Relaxed surfaces of Fe2NiB (Pnma)

Miller indices refer to the conventional cell with roughly a = 5.3 Å, b = 6.6 Å, c = 4.4 Å. A slab's termination, or an adsorbate's site, needn't be the most stable one. Unless it was free, the lattice is the bulk crystal's, which may come from another functional.

A (011) slab (12 B, 24 Fe and 12 Ni atoms, net moment 63.9 μB), relaxed in r2SCAN:
48
Lattice="5.3157 0 0 0 7.9577 0 0 0 24.3396" pbc="T T F"
Fe 1.868 1.339 7.447
Ni 5.285 2.948 7.419
Fe 0.789 5.318 7.447
Ni 2.688 6.927 7.419
B 3.337 2.774 7.65
B 4.637 6.753 7.65
Fe 4.256 0.844 8.05
Fe 3.718 4.823 8.05
Fe 1.82 3.474 8.781
Fe 0.838 7.453 8.781
B 0.613 1.702 9.126
B 2.045 5.681 9.126
Fe 4.292 2.959 9.607
Fe 3.682 6.938 9.607
Ni 2.44 1.204 9.922
Ni 0.218 5.183 9.922
Ni 5.175 0.67 10.745
Ni 2.798 4.649 10.745
Fe 0.944 2.897 11.074
Fe 1.714 6.876 11.074
B 3.344 0.217 11.434
B 4.63 4.196 11.434
Fe 3.604 2.394 11.849
Fe 4.37 6.372 11.849
Fe 1.712 0.987 12.491
Fe 0.946 4.966 12.491
B 1.972 3.164 12.906
B 0.686 7.143 12.906
Fe 4.371 0.484 13.266
Fe 3.602 4.463 13.266
Ni 0.14 2.711 13.594
Ni 2.517 6.69 13.594
Ni 2.876 2.176 14.417
Ni 5.098 6.155 14.417
Fe 1.024 0.421 14.732
Fe 1.634 4.4 14.732
B 4.702 1.679 15.214
B 3.271 5.658 15.214
Fe 4.478 3.886 15.559
Fe 3.496 7.865 15.559
Fe 1.06 2.536 16.289
Fe 1.598 6.515 16.289
B 1.979 0.607 16.69
B 0.679 4.586 16.69
Ni 0.031 0.433 16.92
Fe 3.447 2.042 16.893
Ni 2.627 4.412 16.92
Fe 4.526 6.021 16.893

A (011) slab with O added as an adsorbate (24 B, 48 Fe, 24 Ni and 1 O atoms, net moment 127.6 μB), relaxed in r2SCAN with the first 48 atoms held:
97
Lattice="5.3157 7.9577 0 -5.3157 7.9577 0 0 0 24.3396" pbc="T T F"
Ni -0.031 2.948 6.169
Fe 0.789 5.318 6.197
Ni -2.627 6.927 6.169
Ni 2.688 6.927 6.169
Fe -3.447 9.296 6.197
Fe 1.868 9.296 6.197
Ni -0.031 10.906 6.169
Fe 0.789 13.275 6.197
B -0.679 6.753 6.4
B -1.979 10.732 6.4
B 3.337 10.732 6.4
B -0.679 14.71 6.4
Fe -1.598 4.823 6.8
Fe -1.06 8.802 6.8
Fe 4.256 8.802 6.8
Fe -1.598 12.781 6.8
Fe 1.82 3.474 7.531
Fe -4.478 7.453 7.531
Fe 0.838 7.453 7.531
Fe 1.82 11.431 7.531
B 0.613 1.702 7.876
B -3.271 5.681 7.876
B 2.045 5.681 7.876
B 0.613 9.66 7.876
Fe -1.024 2.959 8.357
Fe -1.634 6.938 8.357
Fe 3.682 6.938 8.357
Fe -1.024 10.917 8.357
Ni 0.218 5.183 8.672
Ni -2.876 9.162 8.672
Ni 2.44 9.162 8.672
Ni 0.218 13.141 8.672
Ni -0.14 0.67 9.495
Ni -2.517 4.649 9.495
Ni 2.798 4.649 9.495
Ni -0.14 8.628 9.495
Fe 0.944 2.897 9.824
Fe -3.602 6.876 9.824
Fe 1.714 6.876 9.824
Fe 0.944 10.854 9.824
B -0.686 4.196 10.184
B -1.972 8.175 10.184
B 3.344 8.175 10.184
B -0.686 12.154 10.184
Fe -0.946 6.372 10.599
Fe -1.712 10.351 10.599
Fe 3.604 10.351 10.599
Fe -0.946 14.33 10.599
Fe 0.942 4.971 11.24
Fe 1.714 8.947 11.238
Fe 0.944 12.921 11.238
Fe -3.604 8.939 11.252
B 1.973 3.17 11.649
B -4.627 7.144 11.658
B 0.681 7.15 11.65
B 1.972 11.117 11.658
Fe -1.704 4.451 12.014
Fe -0.95 8.447 12.014
Fe 4.388 8.445 12.018
Fe -1.723 12.43 12.003
Ni -2.799 6.673 12.327
Ni 2.511 6.704 12.341
Ni 0.132 10.671 12.338
Ni 0.152 2.701 12.352
Ni -0.229 6.164 13.162
Ni -2.451 10.145 13.173
Ni 2.883 10.13 13.167
Ni -0.217 14.115 13.156
Fe 1.633 4.406 13.475
Fe -4.254 8.374 13.524
Fe 1.012 8.39 13.479
Fe 1.636 12.34 13.473
B -2.043 5.632 13.941
B 3.269 5.672 13.949
B -0.598 1.684 13.99
B -0.632 9.646 13.959
Fe -0.834 3.882 14.309
Fe -1.845 7.874 14.295
Fe 3.513 7.875 14.306
Fe -0.83 11.869 14.292
Fe -3.721 6.45 14.998
Fe 1.59 6.546 15.022
Fe 1.04 10.494 15.036
Fe 1.059 2.591 15.054
B 0.668 4.651 15.405
B 1.971 8.576 15.436
B 0.686 12.53 15.448
Ni 2.632 4.477 15.641
Fe -0.819 6.043 15.63
Fe -1.84 10.019 15.648
Fe 3.417 10.008 15.638
Fe -0.774 13.992 15.626
Ni 0.001 0.429 15.707
Ni -2.686 4.386 15.669
B -3.247 8.287 15.739
Ni 0.024 8.388 15.667
O -3.452 9.296 16.618

A (011) slab (24 B, 48 Fe and 24 Ni atoms, net moment 127.7 μB), relaxed in r2SCAN with the first 48 atoms held:
96
Lattice="5.3157 7.9577 0 -5.3157 7.9577 0 0 0 24.3396" pbc="T T F"
Ni -0.031 2.948 6.169
Fe 0.789 5.318 6.197
Ni -2.627 6.927 6.169
Ni 2.688 6.927 6.169
Fe -3.447 9.296 6.197
Fe 1.868 9.296 6.197
Ni -0.031 10.906 6.169
Fe 0.789 13.275 6.197
B -0.679 6.753 6.4
B -1.979 10.732 6.4
B 3.337 10.732 6.4
B -0.679 14.71 6.4
Fe -1.598 4.823 6.8
Fe -1.06 8.802 6.8
Fe 4.256 8.802 6.8
Fe -1.598 12.781 6.8
Fe 1.82 3.474 7.531
Fe -4.478 7.453 7.531
Fe 0.838 7.453 7.531
Fe 1.82 11.431 7.531
B 0.613 1.702 7.876
B -3.271 5.681 7.876
B 2.045 5.681 7.876
B 0.613 9.66 7.876
Fe -1.024 2.959 8.357
Fe -1.634 6.938 8.357
Fe 3.682 6.938 8.357
Fe -1.024 10.917 8.357
Ni 0.218 5.183 8.672
Ni -2.876 9.162 8.672
Ni 2.44 9.162 8.672
Ni 0.218 13.141 8.672
Ni -0.14 0.67 9.495
Ni -2.517 4.649 9.495
Ni 2.798 4.649 9.495
Ni -0.14 8.628 9.495
Fe 0.944 2.897 9.824
Fe -3.602 6.876 9.824
Fe 1.714 6.876 9.824
Fe 0.944 10.854 9.824
B -0.686 4.196 10.184
B -1.972 8.175 10.184
B 3.344 8.175 10.184
B -0.686 12.154 10.184
Fe -0.946 6.372 10.599
Fe -1.712 10.351 10.599
Fe 3.604 10.351 10.599
Fe -0.946 14.33 10.599
Fe 0.945 4.966 11.24
Fe -3.605 8.946 11.239
Fe 1.713 8.945 11.24
Fe 0.946 12.924 11.239
B 1.974 3.165 11.654
B -4.63 7.143 11.654
B 0.685 7.144 11.654
B 1.973 11.122 11.655
Fe -1.712 4.463 12.015
Fe -0.946 8.442 12.015
Fe 4.372 8.443 12.014
Fe -1.712 12.422 12.015
Ni 0.143 2.71 12.344
Ni -2.801 6.688 12.344
Ni 2.516 6.69 12.343
Ni 0.142 10.668 12.344
Ni -0.219 6.156 13.165
Ni -2.437 10.136 13.165
Ni 2.877 10.136 13.167
Ni -0.217 14.114 13.166
Fe 1.634 4.402 13.481
Fe -4.287 8.381 13.481
Fe 1.023 8.38 13.481
Fe 1.634 12.358 13.481
B -0.611 1.679 13.963
B -2.044 5.658 13.963
B 3.272 5.659 13.961
B -0.611 9.637 13.963
Fe -0.836 3.887 14.307
Fe -1.82 7.867 14.308
Fe 3.497 7.866 14.305
Fe -0.838 11.846 14.308
Fe 1.062 2.54 15.04
Fe -3.717 6.518 15.037
Fe 1.599 6.519 15.038
Fe 1.059 10.497 15.04
B 0.68 4.589 15.438
B -3.336 8.567 15.439
B 1.981 8.568 15.436
B 0.68 12.547 15.439
Fe -0.789 6.023 15.64
Fe -1.868 10.005 15.643
Fe 3.449 10.003 15.64
Fe -0.789 13.983 15.64
Ni 0.031 0.436 15.671
Ni -2.688 4.413 15.669
Ni 2.628 4.416 15.67
Ni 0.033 8.392 15.671
